Relaxed structures from a DFT study of interstitial H near the interface of SiO2 on Si(110)

They can include metastable forms and reference structures, such as a clean host or a free molecule. Learned potentials proposed many of the starting structures, and made any amorphous part.

A periodic cell (H7O73Si152, net moment 1 μB), relaxed in HSE06:
232
Lattice="10.8886 0 0 0 11.5491 0 -0.1241 0.8352 31.0585" pbc="T T T"
Si 1.529 4.087 0.547
Si 1.512 0.307 0.639
Si 7.957 6.074 0.647
Si 7.929 2.159 0.651
Si 2.87 6.043 0.684
Si 1.441 7.892 0.691
Si 2.73 9.859 0.736
Si 2.914 2.193 0.792
Si 8.066 9.92 0.818
Si 6.633 0.207 0.86
Si 6.671 4.128 0.87
Si 6.686 8.028 0.87
Si 9.506 2.191 2.45
Si 0.03 4.107 2.444
Si 0.012 0.287 2.505
Si 9.517 6.028 2.457
Si -0.009 7.945 2.561
Si 9.544 9.896 2.627
Si 4.07 6.029 2.706
Si 3.997 9.872 2.717
Si 5.346 0.239 2.785
Si 4.057 2.197 2.811
Si 5.4 4.111 2.802
Si 5.381 7.981 2.787
Si 1.291 0.267 4.515
Si 8.183 2.182 4.459
Si 1.284 4.114 4.483
Si 8.187 6.027 4.463
Si 1.294 7.948 4.538
Si 6.819 0.256 4.589
Si 2.63 2.192 4.628
Si 6.835 4.107 4.612
Si 2.65 6.029 4.563
Si 6.828 7.954 4.607
Si 2.63 9.882 4.592
Si 8.179 9.884 4.56
Si 9.495 2.178 6.423
Si 10.844 4.108 6.431
Si 9.492 6.032 6.432
Si 5.418 0.258 6.482
Si 10.848 0.256 6.457
Si 4.052 2.185 6.498
Si 5.425 4.104 6.495
Si 4.052 6.024 6.464
Si 10.849 7.949 6.474
Si 5.419 7.95 6.494
Si 4.051 9.878 6.475
Si 9.502 9.877 6.493
Si 8.125 2.177 8.35
Si 1.338 0.251 8.373
Si 6.765 0.252 8.402
Si 2.692 2.18 8.408
Si 1.329 4.102 8.359
Si 6.767 4.101 8.413
Si 2.696 6.024 8.389
Si 8.121 6.028 8.357
Si 1.338 7.948 8.388
Si 6.761 7.949 8.422
Si 2.698 9.873 8.402
Si 8.122 9.874 8.399
Si 4.045 2.175 10.327
Si 9.493 2.171 10.266
Si -0.04 4.102 10.281
Si 5.406 4.1 10.33
Si 4.045 6.023 10.32
Si 9.489 6.026 10.273
Si -0.033 7.944 10.308
Si 5.408 7.946 10.35
Si 4.047 9.868 10.334
Si 9.498 9.869 10.306
Si -0.034 11.795 10.29
Si 5.401 11.796 10.317
Si 2.663 2.175 12.226
Si 8.125 2.167 12.183
Si 1.307 4.101 12.219
Si 6.777 4.102 12.237
Si 2.681 6.02 12.237
Si 8.138 6.026 12.203
Si 1.314 7.939 12.246
Si 2.673 9.858 12.25
Si 8.143 9.869 12.229
Si 1.322 11.787 12.218
Si 6.773 11.783 12.22
Si 6.776 7.953 12.273
Si 4.056 2.167 14.113
Si 9.488 2.155 14.09
Si 4.067 6.041 14.144
Si 9.492 6.025 14.121
Si -0.038 11.791 14.136
Si 5.366 11.778 14.104
Si -0.044 4.087 14.157
Si 5.405 4.091 14.152
Si -0.036 7.946 14.183
Si 5.412 7.959 14.208
Si 4.011 9.856 14.191
Si 9.489 9.864 14.159
Si 8.105 2.08 15.973
Si 1.432 4.097 16
Si 2.7 6.049 16.047
Si 8.091 5.996 15.998
Si 8.064 9.868 16.035
Si 6.694 11.756 16.016
Si 2.768 2.166 16.058
Si 6.78 4.045 16.058
Si 1.287 7.954 16.144
Si 2.657 9.879 16.145
Si 1.335 11.843 16.051
Si 6.718 7.942 16.184
H 9.761 3.452 16.614
Si 9.621 2.403 17.831
Si 9.514 5.942 17.835
Si 9.407 9.994 17.933
Si 4.112 2.171 18.003
Si 5.443 4.104 18.01
Si 0.246 4.229 17.985
Si 4.045 5.994 17.971
Si 10.673 7.985 17.992
Si 5.421 11.772 17.988
Si -0.042 11.857 17.961
Si 5.29 7.945 18.138
Si 3.953 9.962 18.141
O 8.529 2.86 18.968
O 8.542 5.588 19.129
H 3.203 2.172 19.185
O 8.549 10.131 19.335
O 0.854 11.707 19.334
O 6.408 11.682 19.301
O 6.338 4.172 19.404
O 1.114 4.446 19.37
O 3.202 6.008 19.382
O 3.056 10.269 19.502
O 6.08 7.688 19.578
Si 7.929 4.191 19.675
Si 7.425 10.854 20.236
Si 1.994 5.452 20.282
Si 0.269 7.985 20.279
Si 1.719 10.733 20.306
O 0.932 9.392 20.726
O 1.125 6.706 20.804
H 9.832 7.92 20.915
Si 6.118 8.184 21.108
O 6.682 9.698 21.086
O 8.338 4.09 21.213
O 8.059 11.914 21.277
O 2.539 4.653 21.558
O 1.949 11.532 21.678
O 4.645 8.22 21.79
O 6.994 7.202 22.073
O 3.049 2.167 22.341
O 4.961 3.979 22.387
Si 3.364 3.733 22.562
Si 8.747 4.583 22.679
Si 7.697 0.825 22.784
O 6.595 1.995 22.817
O 9.194 6.145 22.756
Si 2.078 1.012 22.913
O 9.976 3.709 23.225
Si 8.116 7.252 23.259
O 0.702 1.68 23.437
Si 6.097 3.409 23.397
Si 4.465 8.335 23.395
O 8.438 8.842 23.435
O 9.032 1.273 23.543
O 7.388 4.368 23.55
O 7.04 11.139 23.553
O 3.239 9.297 23.759
Si 10.205 2.286 23.962
O 4.115 6.87 24.008
O 5.849 8.9 24.031
O 2.964 4.048 24.104
Si 7.255 9.691 24.185
O 2.717 11.796 24.194
H 0.409 9.238 24.619
O 0.823 10.099 24.594
Si 2.42 10.295 24.733
O 7.862 6.825 24.822
O 5.385 3.293 24.856
Si 3.937 3.806 25.381
Si 3.618 6.702 25.544
O 10.105 2.53 25.568
O 2.013 6.939 25.655
O 7.624 9.912 25.74
O 10.299 7.14 25.942
O 9.072 4.873 26.139
O 4.038 5.248 26.117
Si 8.818 6.465 26.082
O 3.309 2.686 26.342
O 2.897 10.057 26.269
H 6.729 12.253 26.258
O 4.369 7.861 26.363
Si 0.819 7.024 26.738
Si 9.468 3.432 26.751
Si 6.808 10.884 26.764
O 5.339 10.283 26.949
Si 4.093 9.296 27.055
O 8.142 2.796 27.438
O 8.123 7.024 27.426
O 1.397 1.298 27.6
O 0.896 5.757 27.706
O 1.03 8.3 27.689
Si 2.671 2.273 27.753
O 10.499 3.579 27.991
O 7.514 10.863 28.214
O 9.892 12.013 28.376
O 2.19 3.621 28.514
O 9.71 9.417 28.523
Si 0.808 4.45 28.622
O 3.881 8.917 28.617
O 3.753 1.475 28.654
O 7.362 4.947 28.721
Si 7.456 3.353 28.797
Si 7.406 6.544 28.787
Si 0.568 12.108 28.771
O 5.939 2.826 28.885
O 5.9 7.138 28.867
Si 0.383 9.171 28.867
O 1.139 10.602 28.934
Si 8.95 10.796 28.896
Si 4.758 7.999 29.63
Si 4.814 2.047 29.725
O 8.305 2.926 30.12
O 8.279 6.971 30.096
O 0.697 1.31 30.199
O 0.567 4.84 30.171
O 0.501 8.5 30.327
O 3.747 7.013 30.426
O 8.832 10.873 30.498
O 5.53 0.883 30.581
O 4.012 3.023 30.733
O 5.517 8.983 30.657
H 3.548 10.692 30.654
H 5.584 5.02 30.8

A periodic cell (H7O73Si152, charge -1), relaxed in HSE06:
232
Lattice="10.8886 0 0 0 11.5491 0 -0.1241 0.8352 31.0585" pbc="T T T"
Si 1.523 4.095 0.543
Si 1.512 0.317 0.642
Si 7.958 6.085 0.648
Si 7.928 2.165 0.658
Si 2.866 6.049 0.693
Si 1.441 7.902 0.685
Si 2.73 9.869 0.738
Si 2.911 2.204 0.793
Si 8.061 9.933 0.817
Si 6.623 0.218 0.859
Si 6.673 4.138 0.87
Si 6.684 8.037 0.871
Si 0.028 4.119 2.442
Si 0.011 0.3 2.509
Si 9.503 2.202 2.455
Si 9.516 6.042 2.458
Si -0.009 7.96 2.557
Si 9.539 9.911 2.626
Si 4.068 6.042 2.712
Si 3.994 9.885 2.721
Si 5.344 0.253 2.787
Si 4.055 2.212 2.81
Si 5.402 4.125 2.802
Si 5.381 7.994 2.788
Si 1.29 0.283 4.519
Si 8.183 2.198 4.465
Si 1.282 4.129 4.483
Si 8.188 6.044 4.465
Si 1.291 7.965 4.538
Si 6.817 0.272 4.592
Si 2.631 2.209 4.63
Si 6.835 4.124 4.613
Si 2.648 6.046 4.566
Si 6.827 7.971 4.608
Si 2.63 9.898 4.597
Si 8.18 9.901 4.563
Si 9.494 2.198 6.43
Si 10.845 4.128 6.433
Si 9.492 6.051 6.435
Si 5.418 0.278 6.488
Si 10.85 0.277 6.464
Si 4.052 2.205 6.501
Si 5.426 4.125 6.497
Si 4.052 6.045 6.466
Si 5.42 7.971 6.497
Si 10.849 7.97 6.478
Si 4.051 9.899 6.481
Si 9.501 9.899 6.497
Si 1.339 0.275 8.383
Si 6.764 0.277 8.41
Si 2.696 2.202 8.414
Si 8.128 2.2 8.359
Si 1.331 4.124 8.36
Si 6.767 4.123 8.416
Si 2.698 6.047 8.39
Si 8.122 6.051 8.362
Si 1.339 7.972 8.392
Si 6.761 7.974 8.425
Si 2.7 9.898 8.411
Si 8.122 9.899 8.403
Si 4.044 2.199 10.338
Si 9.491 2.198 10.278
Si -0.036 4.125 10.281
Si 5.408 4.124 10.334
Si 4.048 6.049 10.319
Si 9.495 6.051 10.275
Si -0.032 7.974 10.312
Si 4.048 9.898 10.346
Si 9.5 9.899 10.308
Si -0.031 11.825 10.304
Si 5.407 11.824 10.332
Si 5.409 7.974 10.352
Si 2.657 2.197 12.238
Si 8.153 2.196 12.216
Si 1.307 4.131 12.219
Si 6.785 4.119 12.235
Si 8.14 6.05 12.2
Si 2.673 6.056 12.225
Si 8.152 9.899 12.233
Si 1.308 11.813 12.247
Si 6.788 11.819 12.233
Si 1.315 7.977 12.251
Si 6.79 7.981 12.263
Si 2.679 9.896 12.267
Si 4.055 2.185 14.122
Si 5.379 4.13 14.124
Si 4.069 6.087 14.118
Si 9.495 6.056 14.119
Si 5.393 11.814 14.128
Si 9.499 2.187 14.156
Si -0.04 4.115 14.152
Si -0.03 7.974 14.194
Si 5.424 7.996 14.189
Si 4.036 9.889 14.2
Si 9.496 9.893 14.165
Si -0.032 11.818 14.188
Si 8.113 2.204 16.027
Si 1.459 4.108 15.965
Si 6.737 4.107 16.022
Si 8.065 6.048 15.983
Si 2.721 6.06 16.021
Si 8.068 9.918 16.042
Si 6.734 11.848 16.042
Si 2.757 2.163 16.061
Si 1.315 7.965 16.148
Si 2.677 9.897 16.146
Si 1.323 11.849 16.118
Si 6.708 7.993 16.176
H 10.678 2.129 16.301
Si 9.736 2.341 17.731
Si 9.518 5.949 17.794
Si 0.202 4.22 17.872
Si 9.432 9.997 17.929
Si 4.117 2.187 17.994
Si 5.462 4.108 18.002
Si 4.039 5.985 17.965
Si 10.672 7.985 17.98
Si -0.029 11.85 18.029
Si 5.426 11.786 17.997
Si 5.281 7.944 18.14
Si 3.966 9.962 18.148
O 8.686 2.773 19.023
O 8.611 5.521 19.111
H 3.208 2.199 19.178
O 6.423 4.101 19.346
O 1.006 4.389 19.319
O 3.114 5.968 19.327
O 8.536 10.116 19.32
O 6.398 11.692 19.327
O 0.818 11.606 19.432
O 3.076 10.25 19.528
Si 8.021 4.096 19.634
O 6.094 7.675 19.573
Si 1.915 5.373 20.216
Si 7.432 10.851 20.226
Si 0.265 7.934 20.27
Si 1.733 10.654 20.352
O 1.056 6.611 20.794
O 1.004 9.283 20.795
H 9.822 7.921 20.905
Si 6.132 8.182 21.096
O 6.692 9.695 21.088
O 8.329 4.081 21.209
O 8.08 11.888 21.285
O 2.502 4.558 21.474
O 1.944 11.441 21.748
O 4.659 8.22 21.784
O 7 7.203 22.074
O 3.048 2.115 22.345
O 4.94 3.951 22.342
Si 3.343 3.695 22.51
Si 8.734 4.574 22.663
Si 7.696 0.813 22.776
O 6.592 1.98 22.796
O 9.193 6.133 22.767
Si 2.068 0.978 22.93
O 9.96 3.701 23.232
Si 8.12 7.246 23.256
O 0.687 1.656 23.436
Si 6.083 3.399 23.356
Si 4.483 8.336 23.385
O 8.453 8.838 23.436
O 7.367 4.363 23.532
O 9.02 1.259 23.561
O 7.036 11.132 23.557
O 3.277 9.322 23.753
H 0.451 9.602 23.914
Si 10.194 2.279 23.961
O 4.111 6.876 23.997
O 5.865 8.884 24.04
O 2.946 4.043 24.052
Si 7.265 9.685 24.183
O 2.683 11.784 24.237
O 0.86 9.885 24.731
O 5.36 3.277 24.813
O 7.845 6.824 24.818
Si 2.432 10.267 24.754
Si 3.915 3.798 25.332
Si 3.604 6.694 25.526
O 10.105 2.526 25.57
O 2.004 6.928 25.636
O 7.635 9.913 25.74
O 10.278 7.118 25.941
O 9.035 4.861 26.134
O 4.024 5.233 26.079
Si 8.8 6.458 26.075
O 3.284 2.686 26.305
O 2.912 10.062 26.289
H 6.694 12.239 26.252
O 4.354 7.84 26.369
Si 9.463 3.432 26.747
Si 0.807 7.045 26.709
Si 6.808 10.873 26.762
O 5.357 10.239 26.97
Si 4.093 9.275 27.064
O 8.149 2.786 27.45
O 8.106 7.023 27.421
O 1.396 1.308 27.599
Si 2.669 2.289 27.73
O 0.898 5.787 27.7
O 1.026 8.316 27.67
O 10.5 3.602 27.98
O 7.52 10.88 28.21
O 9.896 12.024 28.38
O 2.193 3.64 28.487
O 9.711 9.427 28.528
O 3.76 1.5 28.63
Si 0.813 4.475 28.603
O 3.872 8.899 28.626
O 7.383 4.948 28.733
Si 7.466 3.353 28.805
Si 7.407 6.545 28.788
Si 0.573 12.117 28.771
O 5.945 2.841 28.892
O 5.896 7.125 28.876
Si 0.387 9.179 28.854
O 1.142 10.61 28.93
Si 8.954 10.807 28.897
Si 4.756 7.99 29.638
Si 4.809 2.063 29.718
O 8.311 2.923 30.129
O 8.279 6.985 30.095
O 0.704 1.318 30.199
O 0.576 4.851 30.159
O 0.513 8.506 30.315
O 3.751 7.006 30.44
O 8.828 10.887 30.498
O 5.519 0.897 30.578
O 3.999 3.035 30.723
O 5.517 8.984 30.654
H 3.547 10.705 30.655
H 5.588 5.026 30.799

A periodic cell (H7O73Si152, net moment 1 μB), relaxed in HSE06:
232
Lattice="10.8886 0 0 0 11.5491 0 -0.1241 0.8352 31.0585" pbc="T T T"
Si 1.525 4.09 0.537
Si 1.511 0.313 0.632
Si 7.93 2.163 0.64
Si 2.867 6.045 0.68
Si 7.957 6.082 0.651
Si 1.44 7.897 0.681
Si 2.729 9.865 0.726
Si 6.628 0.215 0.845
Si 2.913 2.199 0.781
Si 8.062 9.928 0.81
Si 6.674 4.133 0.864
Si 6.684 8.034 0.867
Si 9.506 2.198 2.442
Si 0.03 4.114 2.435
Si 0.013 0.296 2.499
Si 9.52 6.037 2.455
Si -0.007 7.955 2.553
Si 9.543 9.906 2.617
Si 4.07 6.037 2.699
Si 3.996 9.882 2.708
Si 5.347 0.248 2.773
Si 4.058 2.206 2.799
Si 5.402 4.119 2.793
Si 5.38 7.99 2.782
Si 1.293 0.278 4.508
Si 8.186 2.192 4.452
Si 1.286 4.124 4.472
Si 8.19 6.038 4.457
Si 1.297 7.96 4.529
Si 6.821 0.267 4.577
Si 2.633 2.203 4.618
Si 6.839 4.118 4.601
Si 2.651 6.04 4.554
Si 6.831 7.966 4.598
Si 2.633 9.894 4.585
Si 8.182 9.895 4.551
Si 9.499 2.191 6.416
Si 10.848 4.121 6.421
Si 9.496 6.045 6.423
Si 5.422 0.272 6.471
Si 10.853 0.27 6.452
Si 4.056 2.198 6.487
Si 5.429 4.118 6.483
Si 4.057 6.038 6.451
Si 5.423 7.965 6.484
Si 10.853 7.963 6.465
Si 4.056 9.893 6.466
Si 9.506 9.892 6.483
Si 8.131 2.193 8.344
Si 1.336 4.118 8.346
Si 8.125 6.044 8.347
Si 1.345 0.268 8.369
Si 6.77 0.269 8.391
Si 2.7 2.195 8.398
Si 6.773 4.116 8.4
Si 2.703 6.04 8.374
Si 1.345 7.965 8.377
Si 6.767 7.967 8.411
Si 2.705 9.891 8.395
Si 8.127 9.892 8.388
Si 4.051 2.192 10.319
Si 9.499 2.188 10.264
Si -0.034 4.118 10.265
Si 5.413 4.116 10.316
Si 4.057 6.042 10.3
Si 9.497 6.043 10.259
Si -0.027 7.963 10.294
Si 5.415 7.968 10.338
Si 4.054 9.891 10.328
Si 9.507 9.89 10.291
Si -0.026 11.814 10.287
Si 5.413 11.817 10.31
Si 2.667 2.188 12.219
Si 8.146 2.188 12.193
Si 1.319 4.121 12.196
Si 6.788 4.116 12.219
Si 2.687 6.044 12.208
Si 8.144 6.046 12.186
Si 1.321 7.962 12.23
Si 2.678 9.882 12.243
Si 8.159 9.894 12.215
Si 1.319 11.806 12.225
Si 6.786 11.806 12.214
Si 6.795 7.98 12.252
Si 4.056 2.168 14.106
Si 9.518 2.193 14.107
Si -0.024 4.125 14.128
Si 5.396 4.102 14.114
Si 4.095 6.071 14.093
Si 9.499 6.054 14.102
Si 5.38 11.786 14.1
Si -0.025 7.97 14.169
Si 5.428 7.988 14.178
Si 4.018 9.872 14.182
Si 9.496 9.884 14.152
Si -0.029 11.812 14.158
Si 1.507 4.157 15.924
Si 8.108 2.147 15.977
Si 6.759 4.083 16.017
Si 8.068 6.029 15.96
Si 2.757 6.101 15.999
Si 8.069 9.887 16.025
Si 6.725 11.803 16.006
Si 2.767 2.178 16.056
Si 1.305 7.971 16.127
Si 2.668 9.899 16.139
Si 1.331 11.853 16.088
Si 6.704 7.972 16.17
H 10.663 2.859 17.766
Si 9.484 5.929 17.788
Si 0.267 4.291 17.853
Si 9.402 9.894 17.933
Si 9.096 1.78 18.042
Si 4.128 2.172 17.991
Si 5.46 4.098 17.978
Si 4.058 5.99 17.951
Si 10.693 7.921 17.979
Si -0.063 11.735 17.994
Si 5.442 11.771 17.979
Si 5.292 7.945 18.146
Si 3.966 9.966 18.135
O 8.784 2.938 19.15
O 8.562 5.615 19.12
H 3.226 2.192 19.18
O 6.413 4.102 19.329
O 1.043 4.417 19.296
O 3.146 5.971 19.318
O 8.529 10.038 19.332
O 6.392 11.644 19.317
O 0.829 11.636 19.371
O 3.081 10.279 19.504
O 6.084 7.679 19.585
Si 7.978 4.222 19.699
Si 1.957 5.384 20.224
Si 7.435 10.816 20.228
Si 0.28 7.927 20.275
Si 1.734 10.683 20.324
O 0.997 9.307 20.721
O 1.1 6.621 20.8
H 9.843 7.899 20.914
Si 6.119 8.174 21.118
O 6.685 9.686 21.106
O 8.244 4.213 21.262
O 8.081 11.885 21.257
O 2.534 4.545 21.461
O 1.939 11.485 21.699
O 4.64 8.212 21.787
O 6.991 7.197 22.093
O 3.083 2.113 22.341
O 4.966 3.966 22.356
Si 3.37 3.691 22.516
Si 8.723 4.614 22.728
Si 7.713 0.822 22.757
O 6.635 2.015 22.774
O 9.197 6.166 22.828
Si 2.078 0.987 22.916
O 9.954 3.702 23.2
Si 8.103 7.274 23.289
O 0.713 1.698 23.418
Si 6.097 3.404 23.382
Si 4.454 8.338 23.39
O 8.422 8.864 23.444
O 9.052 1.25 23.523
O 7.022 11.161 23.538
O 7.375 4.372 23.611
O 3.217 9.288 23.75
Si 10.206 2.285 23.942
O 2.951 4.045 24.047
O 4.114 6.871 24.001
O 5.83 8.921 24.029
Si 7.233 9.717 24.182
O 2.692 11.779 24.213
H 0.388 9.216 24.626
O 0.803 10.076 24.608
Si 2.4 10.274 24.739
O 5.35 3.254 24.82
O 7.833 6.858 24.851
Si 3.908 3.791 25.337
O 10.097 2.541 25.547
Si 3.611 6.694 25.533
O 2.008 6.943 25.646
O 7.606 9.945 25.734
O 10.295 7.154 25.933
O 9.071 4.888 26.128
O 4.018 5.228 26.081
Si 8.813 6.481 26.088
H 6.68 0.72 26.277
O 3.265 2.682 26.301
O 2.889 10.032 26.269
O 4.367 7.841 26.367
Si 9.465 3.442 26.734
Si 0.814 7.032 26.729
Si 6.785 10.897 26.771
O 5.328 10.269 26.958
Si 4.086 9.277 27.056
O 8.14 2.807 27.424
O 8.137 7.036 27.441
O 1.389 1.298 27.595
Si 2.661 2.277 27.73
O 0.889 5.764 27.696
O 1.025 8.306 27.684
O 10.498 3.584 27.974
O 7.505 10.873 28.214
O 9.885 12.02 28.372
O 2.188 3.626 28.492
O 9.704 9.423 28.514
O 3.759 1.491 28.622
Si 0.806 4.454 28.607
O 3.872 8.901 28.619
O 7.375 4.955 28.722
Si 7.46 3.36 28.788
Si 7.413 6.551 28.794
Si 0.56 12.113 28.767
O 5.941 2.84 28.875
O 5.905 7.138 28.87
Si 0.376 9.176 28.861
O 1.131 10.606 28.933
Si 8.944 10.801 28.89
Si 4.758 7.994 29.631
Si 4.811 2.059 29.705
O 8.308 2.926 30.11
O 8.284 6.98 30.103
O 0.693 1.317 30.194
O 0.568 4.841 30.158
O 0.495 8.504 30.321
O 3.752 7.004 30.428
O 8.83 10.876 30.493
O 5.525 0.894 30.564
H 3.547 10.701 30.644
O 4.003 3.029 30.714
O 5.512 8.985 30.655
H 5.588 5.027 30.794

A periodic cell (H7O73Si152, charge +1), relaxed in HSE06:
232
Lattice="10.8886 0 0 0 11.5491 0 -0.1241 0.8352 31.0585" pbc="T T T"
Si 1.525 4.096 0.541
Si 1.507 0.317 0.63
Si 7.923 2.167 0.641
Si 7.955 6.084 0.644
Si 2.864 6.05 0.682
Si 1.437 7.902 0.684
Si 2.724 9.869 0.724
Si 6.624 0.218 0.85
Si 2.908 2.202 0.782
Si 8.059 9.932 0.813
Si 6.668 4.138 0.861
Si 6.685 8.037 0.867
Si 9.501 2.205 2.437
Si 0.024 4.12 2.435
Si 0.007 0.302 2.498
Si 9.515 6.043 2.451
Si 10.875 7.961 2.555
Si 9.539 9.912 2.62
Si 4.066 6.044 2.702
Si 3.99 9.886 2.707
Si 5.338 0.253 2.775
Si 4.052 2.212 2.8
Si 5.395 4.125 2.791
Si 5.375 7.996 2.782
Si 8.176 2.2 4.441
Si 1.287 0.285 4.506
Si 1.28 4.132 4.471
Si 8.181 6.046 4.453
Si 1.289 7.967 4.53
Si 6.814 0.274 4.577
Si 2.625 2.211 4.618
Si 6.831 4.126 4.599
Si 2.644 6.048 4.554
Si 6.824 7.973 4.598
Si 2.625 9.9 4.583
Si 8.174 9.903 4.551
Si 10.843 0.279 6.447
Si 9.491 2.2 6.4
Si 10.837 4.131 6.417
Si 9.487 6.055 6.419
Si 5.411 0.28 6.469
Si 4.048 2.208 6.486
Si 5.419 4.128 6.481
Si 4.048 6.048 6.451
Si 5.414 7.974 6.483
Si 10.842 7.972 6.464
Si 4.047 9.901 6.465
Si 9.497 9.901 6.482
Si 8.117 2.204 8.318
Si 1.326 4.13 8.341
Si 8.116 6.057 8.343
Si 1.334 0.277 8.364
Si 6.76 0.278 8.387
Si 2.686 2.206 8.395
Si 6.763 4.13 8.397
Si 2.69 6.053 8.372
Si 1.332 7.975 8.376
Si 6.756 7.978 8.411
Si 2.691 9.9 8.391
Si 8.117 9.901 8.386
Si 9.495 2.202 10.221
Si 4.039 2.204 10.314
Si 5.395 4.133 10.309
Si 10.845 4.135 10.26
Si 4.04 6.057 10.3
Si 9.486 6.06 10.257
Si -0.034 7.977 10.299
Si 5.4 7.981 10.336
Si 4.037 9.9 10.326
Si 9.494 9.899 10.292
Si -0.038 11.823 10.283
Si 5.393 11.824 10.301
Si 8.105 2.201 12.113
Si 2.66 2.205 12.217
Si 1.313 4.138 12.191
Si 6.768 4.14 12.213
Si 2.678 6.061 12.215
Si 8.127 6.065 12.181
Si 1.315 7.981 12.239
Si 8.14 9.899 12.214
Si 1.312 11.822 12.221
Si 6.767 11.81 12.203
Si 6.764 7.99 12.26
Si 2.675 9.902 12.253
Si 9.508 2.201 13.981
Si 4.045 2.19 14.111
Si -0.049 4.14 14.111
Si 5.379 4.127 14.119
Si 4.054 6.086 14.126
Si 9.486 6.075 14.092
Si 9.484 9.892 14.145
Si -0.046 11.817 14.15
Si 5.377 11.816 14.103
Si -0.029 7.983 14.18
Si 5.406 8.001 14.2
Si 4.004 9.896 14.208
Si 7.961 2.207 15.718
Si 1.441 4.109 15.944
Si 2.698 6.076 16.035
Si 8.085 6.074 15.968
Si 8.086 9.904 16.036
Si 6.713 11.795 16.035
Si 2.759 2.173 16.058
Si 6.724 4.167 16.053
Si 1.31 11.863 16.09
Si 1.277 7.975 16.156
Si 6.701 7.997 16.183
Si 2.652 9.903 16.175
H 9.234 2.162 16.722
Si 9.485 5.961 17.813
Si 0.232 4.28 17.891
Si 4.098 2.183 18.004
Si 5.42 4.114 18.026
Si 4.024 6.009 17.976
Si 10.68 7.974 18.028
Si 9.392 9.959 17.965
Si 5.43 11.8 18.007
Si -0.004 11.762 18.063
Si 9.847 2.35 18.192
Si 5.296 7.948 18.152
Si 3.984 9.966 18.159
O 8.542 2.773 19.05
O 8.551 5.516 19.1
H 3.197 2.189 19.192
O 1.078 4.408 19.298
O 8.515 10.106 19.347
O 6.422 11.713 19.311
O 6.349 4.12 19.395
O 3.133 6.018 19.354
O 0.918 11.572 19.395
O 6.08 7.678 19.587
O 3.159 10.252 19.566
Si 7.929 4.151 19.702
Si 1.955 5.39 20.252
Si 0.282 7.938 20.325
Si 7.41 10.855 20.257
Si 1.809 10.644 20.386
O 1.046 6.591 20.816
O 1.069 9.272 20.777
H 9.841 7.96 20.955
Si 6.104 8.182 21.123
O 6.639 9.708 21.084
O 8.343 4.093 21.229
O 8.071 11.902 21.288
O 2.534 4.551 21.479
O 1.979 11.47 21.741
O 4.63 8.206 21.796
O 6.998 7.205 22.069
O 3.073 2.119 22.353
O 4.961 3.96 22.361
Si 3.368 3.694 22.54
Si 8.745 4.585 22.705
Si 7.704 0.82 22.798
O 6.61 1.996 22.809
O 9.189 6.146 22.763
Si 2.09 0.987 22.953
O 9.974 3.701 23.229
Si 8.111 7.255 23.269
O 0.708 1.678 23.428
Si 6.09 3.403 23.392
Si 4.454 8.334 23.406
O 8.432 8.846 23.436
O 9.043 1.261 23.549
O 7.376 4.37 23.553
O 7.033 11.136 23.555
O 3.237 9.305 23.768
Si 10.212 2.279 23.972
O 4.102 6.868 24.008
O 5.847 8.894 24.024
O 2.954 4.047 24.068
Si 7.248 9.69 24.195
O 2.709 11.792 24.249
O 0.814 10.092 24.596
H 0.382 9.244 24.693
O 5.361 3.284 24.838
O 7.853 6.825 24.825
Si 2.409 10.281 24.761
Si 3.912 3.8 25.362
Si 3.606 6.699 25.546
O 10.112 2.529 25.572
O 2.004 6.95 25.654
O 7.614 9.913 25.747
O 10.293 7.147 25.933
O 9.074 4.873 26.128
O 4.014 5.237 26.102
Si 8.815 6.466 26.083
O 3.276 2.683 26.316
O 2.879 10.029 26.291
H 6.71 12.252 26.257
O 4.37 7.85 26.366
Si 0.809 7.028 26.736
Si 9.466 3.434 26.751
Si 6.793 10.885 26.77
O 5.326 10.276 26.947
Si 4.088 9.281 27.066
O 8.135 2.8 27.429
O 8.123 7.027 27.426
O 1.386 1.297 27.595
Si 2.659 2.274 27.74
O 0.886 5.756 27.695
O 1.014 8.302 27.692
O 10.49 3.582 27.995
O 7.499 10.869 28.219
O 9.88 12.019 28.37
O 2.184 3.623 28.502
O 9.696 9.422 28.522
O 3.751 1.484 28.635
Si 0.804 4.453 28.617
O 3.875 8.905 28.625
O 7.369 4.952 28.72
Si 7.452 3.357 28.79
Si 7.408 6.548 28.788
Si 0.556 12.112 28.767
O 5.933 2.838 28.876
O 5.902 7.138 28.871
Si 0.368 9.176 28.868
O 1.125 10.605 28.937
Si 8.94 10.803 28.895
Si 4.758 7.994 29.636
Si 4.806 2.057 29.712
O 8.3 2.925 30.113
O 8.281 6.979 30.096
O 0.687 1.319 30.194
O 0.566 4.85 30.165
O 0.488 8.504 30.328
O 3.751 7.007 30.434
O 8.828 10.884 30.497
O 5.522 0.894 30.572
H 3.547 10.703 30.647
O 4.002 3.03 30.721
O 5.512 8.987 30.658
H 5.58 5.031 30.793
